Relaxed structures: Fm-3m Cu(100) on Fm-3m VN(100)

5 cells of Cu(100) on 4 of VN(100), with [031] along [011]; the film is strained by +2.7% and +2.7% in the plane and −4.1% along its normal. The learned potential PET-MAD placed the film on the substrate, for up to three pairs of terminations. DFT then relaxed up to 6 Å on each side of the interface, with the rest of the substrate held and the rest of the film rigid, and the same atoms of each slab alone.

The strained slab of Fm-3m Cu(100) alone (Cu35), relaxed in r2SCAN+rVV10:
35
Lattice="5.7975 0 0 0 5.7975 0 0 0 24" pbc="T T F"
Cu 0.226 0.015 6.93
Cu 2.546 1.175 6.93
Cu 4.865 2.335 6.93
Cu 1.387 3.494 6.931
Cu 3.705 4.654 6.93
Cu 4.285 0.596 8.584
Cu 0.807 1.755 8.584
Cu 3.126 2.914 8.585
Cu 5.445 4.074 8.584
Cu 1.966 5.234 8.584
Cu 0.227 0.015 10.295
Cu 2.546 1.175 10.295
Cu 4.866 2.335 10.296
Cu 1.387 3.494 10.295
Cu 3.706 4.654 10.295
Cu 4.286 0.595 12.001
Cu 0.807 1.755 12.001
Cu 3.126 2.914 12.001
Cu 5.445 4.074 12.001
Cu 1.967 5.233 12.001
Cu 0.227 0.016 13.68
Cu 2.546 1.175 13.68
Cu 4.865 2.335 13.68
Cu 1.386 3.495 13.68
Cu 3.705 4.654 13.68
Cu 4.284 0.595 15.395
Cu 0.805 1.754 15.395
Cu 3.124 2.914 15.395
Cu 5.443 4.073 15.395
Cu 1.965 5.233 15.395
Cu 0.224 0.015 17.043
Cu 2.543 1.175 17.043
Cu 4.862 2.334 17.043
Cu 1.384 3.494 17.043
Cu 3.703 4.653 17.043
